Relaxed structures: P63/mmc Zn(10-10) on I4/mcm KInTe2(110)

7 cells of Zn(10-10) on 2 of KInTe2(110), with [2-423] along [1-1-1]; the film is strained by +2.2% and +0.6% in the plane and −1.0% along its normal. The learned potential PET-MAD placed the film on the substrate, for up to three pairs of terminations. DFT then relaxed up to 6 Å on each side of the interface, with the rest of the substrate held and the rest of the film rigid, and the same atoms of each slab alone.

The interface (In16K16Te32Zn84), relaxed in r2SCAN+rVV10:
148
Lattice="7.1144 0 0 0.4495 12.5713 0 0 0 51.2" pbc="T T F"
K 2.845 4.709 6.604
K 6.627 10.995 6.604
Te 4.513 1.57 7.074
Te 1.181 7.855 7.074
In 3.546 0.027 9.264
In 5.47 3.112 9.268
Te 1.112 3.626 9.303
Te 4.571 5.8 9.304
In 7.327 6.313 9.264
In 2.138 9.397 9.268
Te 4.894 9.911 9.303
Te 1.238 12.086 9.304
Te 4.505 1.569 11.419
Te 1.172 7.855 11.419
K 0.946 1.571 12.326
K 2.837 4.714 12.326
K 4.727 7.857 12.326
K 6.618 11 12.326
Te 6.394 4.714 13.221
Te 3.061 11 13.221
In 3.557 0 15.374
Te 6.348 0.461 15.374
Te 2.657 2.682 15.374
In 5.448 3.143 15.374
In 0.225 6.286 15.374
Te 3.015 6.747 15.374
Te 6.439 8.967 15.374
In 2.116 9.428 15.374
Te 6.394 4.714 17.528
Te 3.061 11 17.528
K 0.946 1.571 18.422
K 2.837 4.714 18.422
K 4.727 7.857 18.422
K 6.618 11 18.422
Te 4.503 1.571 19.317
Te 1.17 7.857 19.317
In 3.557 0 21.47
In 5.448 3.143 21.47
Te 1.125 3.604 21.47
Te 4.548 5.824 21.47
In 0.225 6.286 21.47
In 2.116 9.428 21.47
Te 4.907 9.89 21.47
Te 1.216 12.11 21.47
Te 4.503 1.571 23.624
Te 1.17 7.857 23.624
K 0.946 1.571 24.518
K 2.837 4.714 24.518
K 4.727 7.857 24.518
K 6.618 11 24.518
Te 6.404 4.719 25.384
Te 3.066 11.002 25.451
Te 6.342 0.431 27.535
Te 2.705 2.694 27.478
In 5.469 3.116 27.501
In 0.236 6.302 27.518
Te 2.996 6.735 27.508
Te 6.453 8.985 27.527
In 3.58 -0.001 27.587
In 2.102 9.417 27.57
Te 6.338 4.754 29.67
Te 2.99 11.031 29.768
K 0.986 1.691 30.138
K 4.673 7.853 30.191
Zn 6.852 4.514 32.511
Zn 3.557 10.821 32.661
Zn 2.318 5.429 32.93
Zn 4.312 3.636 32.954
Zn 0.342 7.219 32.982
Zn 1.132 0.066 33.082
Zn 3.65 0.898 33.112
Zn 6.285 1.918 33.072
Zn 5.58 9.112 33.143
Zn 0.955 9.878 33.074
Zn 6.081 11.719 33.063
Zn 1.686 2.758 33.21
Zn 4.865 6.199 33.223
Zn 2.89 8.056 33.205
Zn 6.746 0.373 35.226
Zn 4.796 2.202 35.211
Zn 2.837 4.005 35.21
Zn 0.815 5.7 35.163
Zn 6.001 7.52 35.229
Zn 4.039 9.377 35.209
Zn 2.103 11.15 35.161
Zn 2.28 1.341 35.601
Zn 0.291 3.123 35.616
Zn 5.45 4.896 35.613
Zn 3.465 6.708 35.606
Zn 1.51 8.525 35.589
Zn 6.659 10.317 35.585
Zn 4.701 12.13 35.604
Zn 6.035 1.575 37.389
Zn 4.067 3.376 37.38
Zn 2.113 5.185 37.376
Zn 7.287 6.984 37.367
Zn 5.289 8.758 37.38
Zn 3.336 10.586 37.353
Zn 1.359 12.36 37.369
Zn 3.431 0.638 38.03
Zn 1.463 2.434 38.03
Zn 6.609 4.23 38.03
Zn 4.64 6.026 38.03
Zn 2.672 7.822 38.03
Zn 0.703 9.618 38.03
Zn 5.849 11.414 38.03
Zn 6.989 0.638 39.532
Zn 5.02 2.434 39.532
Zn 3.052 4.23 39.532
Zn 1.083 6.026 39.532
Zn 6.229 7.822 39.532
Zn 4.261 9.618 39.532
Zn 2.292 11.414 39.532
Zn 2.445 1.531 40.198
Zn 0.477 3.327 40.198
Zn 5.623 5.123 40.198
Zn 3.654 6.919 40.198
Zn 1.686 8.715 40.198
Zn 6.832 10.511 40.198
Zn 4.863 12.307 40.198
Zn 6.006 1.539 41.874
Zn 4.037 3.334 41.874
Zn 2.068 5.13 41.874
Zn 7.215 6.926 41.874
Zn 5.246 8.722 41.874
Zn 3.277 10.518 41.874
Zn 1.309 12.314 41.874
Zn 3.435 0.639 42.391
Zn 1.466 2.435 42.391
Zn 6.612 4.231 42.391
Zn 4.644 6.027 42.391
Zn 2.675 7.823 42.391
Zn 0.707 9.619 42.391
Zn 5.853 11.415 42.391
Zn 6.973 0.623 44.29
Zn 5.005 2.419 44.29
Zn 3.036 4.215 44.29
Zn 1.068 6.011 44.29
Zn 6.214 7.807 44.29
Zn 4.245 9.603 44.29
Zn 2.277 11.399 44.29
Zn 2.43 1.511 44.67
Zn 0.462 3.307 44.67
Zn 5.608 5.103 44.67
Zn 3.639 6.899 44.67
Zn 1.671 8.695 44.67
Zn 6.817 10.491 44.67
Zn 4.848 12.287 44.67

The strained slab of P63/mmc Zn(10-10) alone (Zn84), relaxed in r2SCAN+rVV10:
84
Lattice="7.1144 0 0 0.4495 12.5713 0 0 0 25.6" pbc="T T F"
Zn 1.162 0.088 6.955
Zn 3.697 0.936 7.034
Zn 6.308 1.884 6.955
Zn 1.728 2.731 7.034
Zn 4.338 3.68 6.955
Zn 6.873 4.527 7.033
Zn 2.37 5.477 6.957
Zn 4.905 6.323 7.034
Zn 0.402 7.273 6.958
Zn 2.937 8.119 7.035
Zn 5.549 9.068 6.958
Zn 0.969 9.916 7.035
Zn 3.58 10.864 6.957
Zn 6.115 11.712 7.034
Zn 6.786 0.397 9.181
Zn 4.818 2.193 9.18
Zn 2.848 3.988 9.181
Zn 0.877 5.781 9.182
Zn 6.024 7.577 9.182
Zn 4.057 9.375 9.182
Zn 2.089 11.172 9.182
Zn 2.302 1.364 9.519
Zn 0.332 3.158 9.518
Zn 5.476 4.953 9.519
Zn 3.508 6.75 9.518
Zn 1.541 8.547 9.518
Zn 6.688 10.344 9.519
Zn 4.72 12.14 9.519
Zn 6.132 1.676 11.329
Zn 4.163 3.47 11.329
Zn 2.196 5.268 11.329
Zn 7.343 7.066 11.329
Zn 5.373 8.86 11.329
Zn 3.405 10.656 11.329
Zn 1.437 12.453 11.329
Zn 3.518 0.735 11.974
Zn 1.55 2.531 11.974
Zn 6.696 4.327 11.974
Zn 4.727 6.123 11.974
Zn 2.759 7.919 11.974
Zn 0.79 9.715 11.974
Zn 5.936 11.511 11.974
Zn 7.075 0.735 13.476
Zn 5.107 2.531 13.476
Zn 3.138 4.327 13.476
Zn 1.17 6.123 13.476
Zn 6.316 7.919 13.476
Zn 4.347 9.715 13.476
Zn 2.379 11.511 13.476
Zn 2.532 1.628 14.142
Zn 0.564 3.424 14.142
Zn 5.71 5.22 14.142
Zn 3.741 7.016 14.142
Zn 1.773 8.812 14.142
Zn 6.919 10.608 14.142
Zn 4.95 12.403 14.142
Zn 6.092 1.635 15.818
Zn 4.124 3.431 15.818
Zn 2.155 5.227 15.818
Zn 7.301 7.023 15.818
Zn 5.333 8.819 15.818
Zn 3.364 10.615 15.818
Zn 1.396 12.411 15.818
Zn 3.522 0.736 16.335
Zn 1.553 2.532 16.335
Zn 6.699 4.328 16.335
Zn 4.731 6.124 16.335
Zn 2.762 7.92 16.335
Zn 0.794 9.716 16.335
Zn 5.94 11.512 16.335
Zn 7.06 0.72 18.234
Zn 5.092 2.516 18.234
Zn 3.123 4.312 18.234
Zn 1.155 6.108 18.234
Zn 6.301 7.903 18.234
Zn 4.332 9.699 18.234
Zn 2.364 11.495 18.234
Zn 2.517 1.608 18.614
Zn 0.549 3.404 18.614
Zn 5.695 5.2 18.614
Zn 3.726 6.996 18.614
Zn 1.758 8.792 18.614
Zn 6.904 10.588 18.614
Zn 4.935 12.383 18.614
